Relaxed structures from a DFT study of O at the coincidence interface of Cu(111) with β-Si3N4(0001)

They can include metastable forms and reference structures, such as a clean host or a free molecule. Learned potentials proposed many of the starting structures, and made any amorphous part.

A slab (Cu60N32Si24), relaxed in r2SCAN with the first 23 atoms held:
116
Lattice="7.5849 0 0 -3.7924 6.5687 0 0 0 37.65" pbc="T T F"
N 2.398 0.211 15.464
N 6.218 1.977 15.464
Si 0.215 2.674 15.516
N 0.006 4.386 15.549
N 2.779 4.402 15.464
Si -1.581 5.061 15.516
Si 1.384 5.423 15.516
Si 2.376 1.151 16.909
Si 5.415 1.488 16.909
N 1.024 2.183 16.947
N 3.798 2.197 16.91
Si 3.604 3.951 16.909
N -2.411 4.607 16.947
N 1.406 6.37 16.947
Cu 0.073 2.856 18.585
Cu -1.353 5.094 18.585
Cu 1.298 5.21 18.585
Cu 3.698 0.677 18.944
Cu 5.165 2.87 18.944
Cu 2.532 3.043 18.944
Cu 1.276 0.68 18.962
Cu 6.373 0.77 18.962
Cu 3.747 5.14 18.962
N 0.006 4.386 6.497
N 2.367 0.26 6.713
N 6.192 1.925 6.713
N 2.837 4.405 6.713
Si -0.025 2.71 6.967
Si 1.473 5.198 6.967
Si -1.43 5.252 6.967
Si 2.404 1.184 8.117
Si 5.373 1.495 8.116
Si 3.619 3.911 8.116
N 3.799 2.197 8.157
N 1.031 2.269 8.219
N -2.34 4.557 8.219
N 1.327 6.332 8.219
N 2.35 0.248 9.641
N 6.21 1.916 9.641
N 0.006 4.386 9.645
N 2.835 4.426 9.641
Si 0.184 2.659 9.695
Si -1.579 5.096 9.695
Si 1.413 5.404 9.695
Si 2.412 1.171 11.101
Si 5.38 1.509 11.101
N 1.013 2.193 11.132
N 3.798 2.197 11.111
Si 3.603 3.911 11.101
N -2.397 4.611 11.132
N 1.402 6.355 11.132
N 2.387 0.226 12.563
N 6.211 1.96 12.564
Si 0.203 2.672 12.588
N 0.006 4.386 12.589
N 2.797 4.404 12.563
Si -1.577 5.072 12.588
Si 1.392 5.414 12.588
Si 2.409 1.169 14.017
Si 5.383 1.508 14.017
N 1.011 2.185 14.038
N 3.798 2.196 14.044
Si 3.603 3.913 14.017
N -2.403 4.617 14.038
N 1.41 6.357 14.038
Cu 0.002 4.384 20.654
Cu -1.218 2.213 20.941
Cu 1.262 2.207 20.924
Cu -2.515 4.38 20.927
Cu 2.493 4.415 20.938
Cu -1.268 6.526 20.94
Cu 1.256 6.564 20.928
Cu 0.002 0.008 20.981
Cu 3.794 2.196 20.957
Cu -0.003 1.474 23.008
Cu 2.519 1.456 22.986
Cu 5.061 1.468 22.988
Cu -1.255 3.667 22.959
Cu 1.242 3.666 22.953
Cu 3.779 3.666 22.987
Cu -2.53 5.84 23.005
Cu -0.005 5.827 22.963
Cu 2.516 5.847 23.003
Cu 3.785 0.732 25.042
Cu -0.008 2.933 25.048
Cu 2.51 2.924 25.033
Cu 5.048 2.932 25.035
Cu 1.252 0.738 25.06
Cu 6.309 0.733 25.06
Cu -1.272 5.113 25.053
Cu 1.248 5.116 25.05
Cu 3.784 5.12 25.056
Cu 2.515 0.008 27.115
Cu 5.036 0.007 27.122
Cu 7.567 0.009 27.122
Cu 1.248 2.2 27.113
Cu 3.775 2.196 27.095
Cu 6.302 2.2 27.102
Cu -0.018 4.39 27.122
Cu 2.51 4.387 27.094
Cu 5.041 4.388 27.106
Cu 3.765 3.661 29.122
Cu 2.512 1.442 29.172
Cu 5.022 1.444 29.173
Cu -0.027 1.473 29.153
Cu -1.27 3.679 29.177
Cu 1.222 3.681 29.176
Cu -0.023 5.849 29.226
Cu -2.522 5.858 29.175
Cu 2.475 5.854 29.178
Cu 7.561 0.013 31.133
Cu 1.235 2.192 31.133
Cu 3.765 2.243 31.133
Cu 6.294 2.188 31.136
Cu 2.538 4.368 31.139
Cu 4.991 4.366 31.134

A slab (Cu60N32OSi24), relaxed in r2SCAN with the first 23 atoms held:
117
Lattice="7.5849 0 0 -3.7924 6.5687 0 0 0 37.65" pbc="T T F"
N 2.398 0.211 15.464
N 6.218 1.977 15.464
Si 0.215 2.674 15.516
N 0.006 4.386 15.549
N 2.779 4.402 15.464
Si -1.581 5.061 15.516
Si 1.384 5.423 15.516
Si 2.376 1.151 16.909
Si 5.415 1.488 16.909
N 1.024 2.183 16.947
N 3.798 2.197 16.91
Si 3.604 3.951 16.909
N -2.411 4.607 16.947
N 1.406 6.37 16.947
Cu 0.073 2.856 18.585
Cu -1.353 5.094 18.585
Cu 1.298 5.21 18.585
Cu 3.698 0.677 18.944
Cu 5.165 2.87 18.944
Cu 2.532 3.043 18.944
Cu 1.276 0.68 18.962
Cu 6.373 0.77 18.962
Cu 3.747 5.14 18.962
N 0.005 4.385 6.497
N 2.366 0.259 6.712
N 6.19 1.924 6.712
N 2.836 4.404 6.712
Si -0.026 2.709 6.967
Si 1.473 5.196 6.967
Si -1.431 5.25 6.967
Si 2.403 1.183 8.116
Si 5.372 1.494 8.116
Si 3.618 3.91 8.116
N 3.798 2.196 8.157
N 1.03 2.268 8.218
N -2.341 4.556 8.218
N 1.326 6.331 8.218
N 2.349 0.247 9.64
N 6.21 1.916 9.64
N 0.005 4.386 9.645
N 2.835 4.424 9.64
Si 0.184 2.658 9.695
Si -1.579 5.095 9.695
Si 1.412 5.403 9.695
Si 2.411 1.17 11.1
Si 5.38 1.508 11.101
N 1.013 2.192 11.131
N 3.798 2.196 11.111
Si 3.603 3.91 11.101
N -2.398 4.61 11.131
N 1.402 6.355 11.131
N 2.387 0.225 12.563
N 6.211 1.959 12.563
Si 0.203 2.672 12.588
N 0.006 4.386 12.589
N 2.797 4.404 12.563
Si -1.577 5.072 12.588
Si 1.392 5.413 12.588
Si 2.409 1.169 14.017
Si 5.383 1.507 14.017
N 1.01 2.185 14.037
N 3.798 2.196 14.043
Si 3.603 3.913 14.017
N -2.403 4.617 14.037
N 1.41 6.356 14.037
Cu 0.003 4.39 20.648
Cu 5.049 0.001 20.927
Cu -1.216 2.218 20.941
Cu 1.264 2.213 20.926
Cu -2.512 4.385 20.927
Cu 2.492 4.419 20.938
Cu -1.268 6.53 20.941
Cu 0.003 0.011 20.983
Cu 3.797 2.202 20.959
Cu -0.001 1.482 23.006
Cu 2.519 1.466 22.985
Cu 5.064 1.477 22.987
Cu -1.252 3.677 22.959
Cu 1.242 3.676 22.955
Cu 3.781 3.676 22.991
Cu -2.53 5.847 23.008
Cu -0.004 5.836 22.96
Cu 2.518 5.854 23.007
Cu 3.787 0.746 25.032
Cu -0.006 2.947 25.047
Cu 2.512 2.942 25.036
Cu 5.051 2.948 25.036
Cu 6.313 0.746 25.057
Cu 1.251 0.75 25.056
Cu -1.269 5.125 25.055
Cu 1.249 5.129 25.054
Cu 3.786 5.132 25.071
Cu -0.016 0.029 27.136
Cu 2.509 0.03 27.099
Cu 5.043 0.03 27.11
Cu -1.279 2.216 27.095
Cu 1.249 2.218 27.104
Cu 3.776 2.217 27.093
Cu -2.536 4.406 27.128
Cu -0.017 4.396 27.129
Cu 2.507 4.408 27.117
Cu 2.498 1.498 29.139
Cu 5.047 1.504 29.143
Cu -0.024 5.834 29.143
Cu -0.02 1.534 29.161
Cu -1.276 3.671 29.213
Cu 1.236 3.675 29.206
Cu 3.77 3.699 29.154
Cu -2.529 5.85 29.192
Cu 2.484 5.852 29.195
Cu 3.774 0.712 31.067
Cu 1.222 0.799 31.096
Cu 6.322 0.813 31.101
Cu 2.5 2.857 31.219
Cu 5.027 2.868 31.226
Cu 3.768 5.273 31.233
O 3.749 3.771 32.273

A slab (Cu60N32OSi24), relaxed in r2SCAN with the first 23 atoms held:
117
Lattice="7.5849 0 0 -3.7924 6.5687 0 0 0 37.65" pbc="T T F"
N 2.398 0.211 15.464
N 6.218 1.977 15.464
Si 0.215 2.674 15.516
N 0.006 4.386 15.549
N 2.779 4.402 15.464
Si -1.581 5.061 15.516
Si 1.384 5.423 15.516
Si 2.376 1.151 16.909
Si 5.415 1.488 16.909
N 1.024 2.183 16.947
N 3.798 2.197 16.91
Si 3.604 3.951 16.909
N -2.411 4.607 16.947
N 1.406 6.37 16.947
Cu 0.073 2.856 18.585
Cu -1.353 5.094 18.585
Cu 1.298 5.21 18.585
Cu 3.698 0.677 18.944
Cu 5.165 2.87 18.944
Cu 2.532 3.043 18.944
Cu 1.276 0.68 18.962
Cu 6.373 0.77 18.962
Cu 3.747 5.14 18.962
O 1.059 1.976 5.425
N 0.027 4.342 6.5
Si 0.189 2.531 6.624
N 2.865 4.444 6.748
N 2.459 0.183 6.787
N 6.199 1.971 6.771
Si 1.444 5.174 6.939
Si -1.381 5.155 6.969
Si 2.387 1.179 8.129
Si 5.381 1.5 8.134
Si 3.622 3.908 8.133
N 1.007 2.212 8.19
N 3.796 2.191 8.178
N -2.335 4.531 8.235
N 1.355 6.326 8.21
Si 0.183 2.641 9.629
N 2.364 0.234 9.661
N 6.2 1.918 9.659
N 0.018 4.379 9.654
N 2.84 4.419 9.658
Si -1.563 5.085 9.697
Si 1.419 5.397 9.687
Si 2.398 1.17 11.098
Si 5.381 1.502 11.101
N 1.002 2.19 11.115
N 3.795 2.19 11.127
Si 3.609 3.906 11.104
N -2.391 4.603 11.142
N 1.406 6.349 11.136
N 2.383 0.226 12.572
N 6.208 1.958 12.571
Si 0.203 2.669 12.569
N 0.007 4.385 12.605
N 2.8 4.401 12.572
Si -1.574 5.072 12.587
Si 1.393 5.41 12.584
Si 2.405 1.172 14.01
Si 5.382 1.504 14.011
N 1.007 2.186 14.04
Si 3.607 3.911 14.012
N -2.401 4.616 14.047
N 1.411 6.354 14.044
N 3.798 2.195 14.06
Cu 0.005 4.387 20.655
Cu -1.214 2.215 20.939
Cu 1.267 2.21 20.927
Cu -2.511 4.383 20.927
Cu 2.495 4.416 20.938
Cu -1.267 6.529 20.938
Cu 1.258 6.567 20.928
Cu 0.005 0.008 20.983
Cu 3.797 2.198 20.959
Cu 0.003 1.478 23.006
Cu 2.523 1.46 22.987
Cu 5.068 1.472 22.989
Cu -1.25 3.67 22.959
Cu 1.246 3.67 22.955
Cu 3.784 3.67 22.988
Cu -2.526 5.844 23.007
Cu -0.001 5.832 22.959
Cu 2.521 5.85 23.005
Cu 3.793 0.738 25.037
Cu -0.001 2.938 25.049
Cu 2.517 2.931 25.035
Cu 5.054 2.938 25.037
Cu 1.254 5.121 25.049
Cu 1.255 0.742 25.061
Cu 6.32 0.738 25.062
Cu -1.264 5.117 25.051
Cu 3.791 5.126 25.061
Cu -0.009 0.014 27.141
Cu 2.521 0.013 27.103
Cu 5.049 0.012 27.11
Cu -1.271 2.206 27.1
Cu 1.254 2.207 27.111
Cu 3.784 2.203 27.096
Cu -2.534 4.396 27.112
Cu -0.009 4.393 27.124
Cu 2.518 4.395 27.1
Cu 2.499 1.466 29.137
Cu 5.062 1.467 29.137
Cu 3.778 3.686 29.137
Cu -0.014 1.513 29.185
Cu -1.262 3.675 29.185
Cu 1.236 3.677 29.188
Cu -2.51 5.84 29.184
Cu -0.014 5.837 29.186
Cu 2.484 5.835 29.187
Cu 1.249 0.747 31.134
Cu 6.31 0.744 31.136
Cu 3.781 0.788 31.123
Cu 2.555 2.913 31.123
Cu 5.007 2.913 31.122
Cu 3.783 5.128 31.135

A slab (Cu60N32OSi24), relaxed in r2SCAN with the first 23 atoms held:
117
Lattice="7.5849 0 0 -3.7924 6.5687 0 0 0 37.65" pbc="T T F"
N 2.398 0.211 15.464
N 6.218 1.977 15.464
Si 0.215 2.674 15.516
N 0.006 4.386 15.549
N 2.779 4.402 15.464
Si -1.581 5.061 15.516
Si 1.384 5.423 15.516
Si 2.376 1.151 16.909
Si 5.415 1.488 16.909
N 1.024 2.183 16.947
N 3.798 2.197 16.91
Si 3.604 3.951 16.909
N -2.411 4.607 16.947
N 1.406 6.37 16.947
Cu 0.073 2.856 18.585
Cu -1.353 5.094 18.585
Cu 1.298 5.21 18.585
Cu 3.698 0.677 18.944
Cu 5.165 2.87 18.944
Cu 2.532 3.043 18.944
Cu 1.276 0.68 18.962
Cu 6.373 0.77 18.962
Cu 3.747 5.14 18.962
N 0.006 4.385 6.496
N 2.367 0.259 6.712
N 6.192 1.924 6.712
N 2.837 4.404 6.712
Si -0.025 2.709 6.966
Si 1.473 5.197 6.966
Si -1.43 5.25 6.966
Si 2.404 1.183 8.116
Si 5.373 1.494 8.116
Si 3.619 3.91 8.116
N 3.799 2.196 8.156
N 1.031 2.269 8.218
N -2.34 4.556 8.218
N 1.327 6.332 8.218
N 2.35 0.247 9.64
N 6.211 1.916 9.64
N 0.006 4.386 9.645
N 2.836 4.425 9.64
Si 0.184 2.659 9.695
Si -1.579 5.095 9.695
Si 1.413 5.404 9.695
Si 2.412 1.17 11.1
Si 5.381 1.508 11.1
N 1.013 2.192 11.131
N 3.799 2.196 11.111
Si 3.603 3.91 11.1
N -2.397 4.61 11.131
N 1.402 6.355 11.131
N 2.387 0.225 12.563
N 6.211 1.959 12.563
Si 0.203 2.672 12.588
N 0.006 4.386 12.589
N 2.797 4.404 12.563
Si -1.577 5.072 12.588
Si 1.392 5.414 12.588
Si 2.41 1.169 14.017
Si 5.383 1.507 14.017
N 1.011 2.185 14.038
N 3.799 2.196 14.043
Si 3.603 3.913 14.017
N -2.403 4.617 14.038
N 1.41 6.357 14.038
Cu 0.003 4.392 20.651
Cu 5.05 0.003 20.928
Cu -1.216 2.22 20.941
Cu 1.264 2.215 20.927
Cu -2.512 4.388 20.924
Cu 2.492 4.42 20.939
Cu -1.268 6.534 20.946
Cu 0.005 0.011 20.983
Cu 3.796 2.201 20.955
Cu 0.001 1.483 23.005
Cu 2.521 1.469 22.989
Cu 5.065 1.477 22.985
Cu -1.252 3.679 22.958
Cu 1.242 3.677 22.958
Cu 3.781 3.675 22.983
Cu -2.528 5.845 23.016
Cu -0.001 5.836 22.963
Cu 2.518 5.856 23.005
Cu 3.793 0.748 25.034
Cu 2.511 2.943 25.04
Cu 5.048 2.953 25.027
Cu 6.314 0.749 25.054
Cu 1.252 0.753 25.057
Cu -0.005 2.951 25.05
Cu -1.261 5.123 25.062
Cu 1.252 5.128 25.061
Cu 3.776 5.127 25.068
Cu 2.528 0.03 27.089
Cu 5.054 0.022 27.11
Cu 7.57 0.015 27.114
Cu 1.241 2.221 27.118
Cu 3.783 2.224 27.084
Cu 6.295 2.227 27.082
Cu -2.545 4.423 27.112
Cu 0.007 4.398 27.162
Cu 2.493 4.38 27.159
Cu -0.096 1.489 29.105
Cu 2.525 1.508 29.101
Cu 5.039 1.475 29.14
Cu -1.299 3.717 29.148
Cu 3.81 3.702 29.166
Cu 2.517 5.808 29.187
Cu -2.477 5.937 29.176
Cu -0.001 5.867 29.181
Cu 1.177 3.66 29.365
Cu 6.232 0.626 31.128
Cu 3.731 0.815 31.103
Cu 1.125 0.981 31.125
Cu 5.112 2.881 31.145
Cu 4.048 5.203 31.149
O 0.939 2.871 31.178
Cu 2.756 3.113 31.296

A slab (Cu60N32OSi24), relaxed in r2SCAN with the first 23 atoms held:
117
Lattice="7.5849 0 0 -3.7924 6.5687 0 0 0 37.65" pbc="T T F"
N 2.398 0.211 15.464
N 6.218 1.977 15.464
Si 0.215 2.674 15.516
N 0.006 4.386 15.549
N 2.779 4.402 15.464
Si -1.581 5.061 15.516
Si 1.384 5.423 15.516
Si 2.376 1.151 16.909
Si 5.415 1.488 16.909
N 1.024 2.183 16.947
N 3.798 2.197 16.91
Si 3.604 3.951 16.909
N -2.411 4.607 16.947
N 1.406 6.37 16.947
Cu 0.073 2.856 18.585
Cu -1.353 5.094 18.585
Cu 1.298 5.21 18.585
Cu 3.698 0.677 18.944
Cu 5.165 2.87 18.944
Cu 2.532 3.043 18.944
Cu 1.276 0.68 18.962
Cu 6.373 0.77 18.962
Cu 3.747 5.14 18.962
O 0.971 6.512 5.597
Si -0.476 5.965 6.138
N 0.213 4.446 6.458
N 2.116 0.277 6.713
N 3.059 4.546 6.691
Si 1.717 5.468 6.703
N 6.204 2.024 6.791
Si -0.099 2.944 7.081
Si 2.312 1.192 8.106
Si 5.367 1.522 8.148
N 3.751 2.165 8.116
Si 3.675 3.903 8.104
N 0.998 2.334 8.245
N 1.444 6.352 8.204
N -2.323 4.451 8.286
N 2.313 0.263 9.62
N 2.817 4.386 9.634
Si -1.59 5.102 9.646
Si 1.434 5.406 9.646
N 6.196 1.953 9.68
Si 0.173 2.695 9.727
N 0.007 4.415 9.678
Si 2.398 1.173 11.086
Si 5.375 1.501 11.111
N 3.793 2.193 11.109
Si 3.616 3.921 11.08
N -2.396 4.635 11.143
N 1.414 6.349 11.121
N 1.004 2.194 11.154
N 2.394 0.233 12.563
N 6.204 1.962 12.579
Si 0.197 2.675 12.597
N 0.005 4.388 12.612
N 2.799 4.398 12.562
Si -1.579 5.078 12.581
Si 1.396 5.41 12.571
Si 2.409 1.172 14.007
Si 5.378 1.502 14.014
N 1.009 2.183 14.05
Si 3.607 3.917 14.005
N -2.402 4.623 14.047
N 1.411 6.352 14.041
N 3.798 2.198 14.061
Cu 0.005 4.387 20.656
Cu -1.215 2.215 20.939
Cu 1.266 2.21 20.927
Cu -2.511 4.383 20.927
Cu 2.495 4.416 20.938
Cu -1.267 6.528 20.938
Cu 1.258 6.567 20.928
Cu 0.005 0.008 20.983
Cu 3.797 2.197 20.959
Cu 0.002 1.478 23.006
Cu 2.522 1.46 22.987
Cu 5.067 1.472 22.989
Cu -1.25 3.67 22.959
Cu 1.245 3.67 22.955
Cu 3.783 3.67 22.988
Cu -2.527 5.843 23.007
Cu -0.002 5.832 22.959
Cu 2.52 5.85 23.005
Cu 3.792 0.737 25.037
Cu -0.002 2.937 25.049
Cu 2.516 2.931 25.035
Cu 5.054 2.938 25.037
Cu 1.253 5.121 25.049
Cu 1.254 0.742 25.061
Cu 6.319 0.738 25.062
Cu -1.265 5.117 25.051
Cu 3.791 5.126 25.061
Cu 2.52 0.012 27.103
Cu 5.048 0.012 27.11
Cu 7.575 0.014 27.141
Cu -1.271 2.206 27.1
Cu 1.253 2.207 27.111
Cu 3.783 2.203 27.096
Cu -2.534 4.395 27.112
Cu -0.009 4.393 27.124
Cu 2.518 4.395 27.1
Cu 2.498 1.465 29.137
Cu 5.061 1.467 29.137
Cu 3.777 3.685 29.137
Cu -0.015 1.513 29.185
Cu -1.262 3.675 29.186
Cu 1.235 3.676 29.188
Cu -2.511 5.84 29.184
Cu -0.015 5.837 29.186
Cu 2.483 5.835 29.187
Cu 1.248 0.746 31.134
Cu 6.309 0.743 31.136
Cu 3.78 0.787 31.123
Cu 2.554 2.913 31.124
Cu 5.006 2.913 31.123
Cu 3.782 5.127 31.135

A slab (Cu60N32Si24), relaxed in r2SCAN with the first 23 atoms held:
116
Lattice="7.5849 0 0 -3.7924 6.5687 0 0 0 37.65" pbc="T T F"
N 2.398 0.211 15.464
N 6.218 1.977 15.464
Si 0.215 2.674 15.516
N 0.006 4.386 15.549
N 2.779 4.402 15.464
Si -1.581 5.061 15.516
Si 1.384 5.423 15.516
Si 2.376 1.151 16.909
Si 5.415 1.488 16.909
N 1.024 2.183 16.947
N 3.798 2.197 16.91
Si 3.604 3.951 16.909
N -2.411 4.607 16.947
N 1.406 6.37 16.947
Cu 0.073 2.856 18.585
Cu -1.353 5.094 18.585
Cu 1.298 5.21 18.585
Cu 3.698 0.677 18.944
Cu 5.165 2.87 18.944
Cu 2.532 3.043 18.944
Cu 1.276 0.68 18.962
Cu 6.373 0.77 18.962
Cu 3.747 5.14 18.962
Si -1.06 5.692 5.891
N 0.119 4.378 6.344
N 2.925 4.402 6.64
N 6.176 1.956 6.699
Si 1.549 5.153 6.918
Si -0.074 2.797 6.962
N -1.934 6.037 7.335
Si 3.682 3.943 8.05
Si 5.362 1.462 8.073
N 3.746 2.123 8.055
Si 2.326 1.071 8.23
N 1.003 2.217 8.186
N -2.367 4.864 8.219
N 1.359 6.295 8.173
N 6.172 1.939 9.613
N 0.029 4.362 9.625
N 2.854 4.379 9.608
N 2.412 0.252 9.742
Si 0.175 2.639 9.677
Si -1.534 5.108 9.7
Si 1.44 5.375 9.662
Si 5.379 1.5 11.089
N 0.998 2.176 11.127
N 3.808 2.204 11.126
Si 3.624 3.917 11.085
N -2.375 4.606 11.127
N 1.426 6.341 11.103
Si 2.421 1.193 11.158
N 2.395 0.227 12.591
N 6.209 1.953 12.556
Si 0.197 2.672 12.584
N 0.013 4.388 12.585
N 2.809 4.405 12.551
Si -1.571 5.072 12.591
Si 1.403 5.412 12.574
Si 2.41 1.175 14.032
Si 5.383 1.505 14.014
N 1.009 2.189 14.036
N 3.8 2.198 14.049
Si 3.605 3.915 14.013
N -2.399 4.614 14.038
N 1.415 6.354 14.03
Cu 0.006 4.385 20.654
Cu -1.214 2.213 20.94
Cu 1.267 2.208 20.926
Cu -2.511 4.381 20.927
Cu 2.495 4.413 20.94
Cu -1.266 6.526 20.939
Cu 1.259 6.565 20.927
Cu 0.005 0.006 20.981
Cu 3.798 2.195 20.958
Cu 0.003 1.474 23.006
Cu 2.523 1.456 22.987
Cu 5.068 1.467 22.989
Cu -1.25 3.666 22.96
Cu 1.246 3.665 22.956
Cu 3.784 3.665 22.988
Cu -2.526 5.84 23.007
Cu -0.001 5.827 22.959
Cu 2.521 5.846 23.005
Cu 3.793 0.731 25.037
Cu -0.001 2.932 25.05
Cu 2.517 2.925 25.035
Cu 5.055 2.932 25.037
Cu 1.254 5.115 25.049
Cu 1.256 0.737 25.061
Cu 6.32 0.732 25.062
Cu -1.264 5.111 25.051
Cu 3.792 5.12 25.061
Cu 2.521 0.006 27.103
Cu 5.049 0.005 27.11
Cu 7.576 0.007 27.141
Cu -1.27 2.199 27.1
Cu 1.255 2.2 27.111
Cu 3.784 2.196 27.096
Cu -2.533 4.388 27.112
Cu -0.008 4.386 27.124
Cu 2.519 4.388 27.1
Cu 2.499 1.458 29.137
Cu 5.062 1.46 29.137
Cu 3.779 3.678 29.137
Cu -0.014 1.506 29.185
Cu -1.261 3.667 29.186
Cu 1.237 3.669 29.188
Cu -2.51 5.832 29.184
Cu -0.013 5.829 29.186
Cu 2.485 5.828 29.187
Cu 1.25 0.738 31.134
Cu 6.31 0.735 31.136
Cu 3.781 0.78 31.123
Cu 2.555 2.905 31.124
Cu 5.007 2.905 31.123
Cu 3.784 5.12 31.135

A slab (Cu60N32OSi24, net moment 1.8 μB), relaxed in r2SCAN with the first 23 atoms held:
117
Lattice="7.5849 0 0 -3.7924 6.5687 0 0 0 37.65" pbc="T T F"
N 2.398 0.211 15.464
N 6.218 1.977 15.464
Si 0.215 2.674 15.516
N 0.006 4.386 15.549
N 2.779 4.402 15.464
Si -1.581 5.061 15.516
Si 1.384 5.423 15.516
Si 2.376 1.151 16.909
Si 5.415 1.488 16.909
N 1.024 2.183 16.947
N 3.798 2.197 16.91
Si 3.604 3.951 16.909
N -2.411 4.607 16.947
N 1.406 6.37 16.947
Cu 0.073 2.856 18.585
Cu -1.353 5.094 18.585
Cu 1.298 5.21 18.585
Cu 3.698 0.677 18.944
Cu 5.165 2.87 18.944
Cu 2.532 3.043 18.944
Cu 1.276 0.68 18.962
Cu 6.373 0.77 18.962
Cu 3.747 5.14 18.962
O 1.145 2.033 5.461
N 0.013 4.36 6.496
N 2.388 0.226 6.746
Si 0.21 2.57 6.679
N 2.861 4.483 6.736
N 6.233 1.908 6.78
Si -1.396 5.204 6.967
Si 1.45 5.202 6.95
Si 2.392 1.186 8.123
N 3.79 2.215 8.149
Si 3.617 3.938 8.114
Si 5.356 1.514 8.169
N 1.001 2.215 8.202
N -2.321 4.526 8.223
N 1.326 6.348 8.222
N 2.363 0.238 9.648
Si 0.18 2.651 9.648
N 2.84 4.433 9.648
N 6.194 1.931 9.666
N 0.02 4.385 9.652
Si -1.563 5.084 9.693
Si 1.415 5.407 9.693
Si 2.4 1.17 11.096
Si 5.375 1.509 11.113
N 1.001 2.188 11.117
N 3.791 2.195 11.121
Si 3.606 3.911 11.099
N -2.392 4.606 11.135
N 1.404 6.356 11.139
N 2.383 0.226 12.567
N 6.208 1.963 12.574
Si 0.203 2.671 12.574
N 0.007 4.386 12.6
N 2.799 4.404 12.568
Si -1.575 5.072 12.586
Si 1.392 5.412 12.587
Si 2.406 1.171 14.011
Si 5.381 1.506 14.016
N 1.008 2.186 14.039
Si 3.605 3.912 14.013
N -2.402 4.617 14.043
N 1.41 6.356 14.044
N 3.797 2.196 14.056
Cu 0.004 4.387 20.655
Cu -1.216 2.214 20.939
Cu 1.265 2.21 20.926
Cu -2.512 4.383 20.927
Cu 2.494 4.416 20.938
Cu -1.268 6.528 20.938
Cu 1.257 6.567 20.928
Cu 0.004 0.008 20.982
Cu 3.796 2.197 20.959
Cu 0 1.477 23.006
Cu 2.521 1.46 22.987
Cu 5.066 1.471 22.989
Cu -1.252 3.669 22.96
Cu 1.244 3.669 22.955
Cu 3.782 3.669 22.988
Cu -2.528 5.843 23.007
Cu -0.003 5.831 22.959
Cu 2.519 5.849 23.005
Cu 3.79 0.736 25.037
Cu -0.004 2.936 25.05
Cu 2.514 2.93 25.035
Cu 5.051 2.937 25.037
Cu 1.251 5.12 25.049
Cu 1.252 0.741 25.062
Cu 6.317 0.736 25.062
Cu -1.267 5.115 25.051
Cu 3.788 5.125 25.061
Cu 2.517 0.011 27.103
Cu 5.045 0.01 27.11
Cu 7.572 0.013 27.142
Cu 1.251 2.205 27.111
Cu 3.78 2.202 27.096
Cu 6.311 2.204 27.1
Cu -2.537 4.394 27.112
Cu -0.012 4.391 27.125
Cu 2.515 4.393 27.1
Cu 2.495 1.464 29.137
Cu 5.058 1.466 29.137
Cu 3.774 3.684 29.137
Cu -0.018 1.512 29.185
Cu -1.265 3.673 29.186
Cu 1.232 3.675 29.188
Cu -2.514 5.838 29.184
Cu -0.018 5.835 29.186
Cu 2.48 5.834 29.187
Cu 1.245 0.745 31.134
Cu 6.306 0.742 31.136
Cu 3.777 0.786 31.123
Cu 2.551 2.911 31.124
Cu 5.003 2.911 31.123
Cu 3.779 5.126 31.135
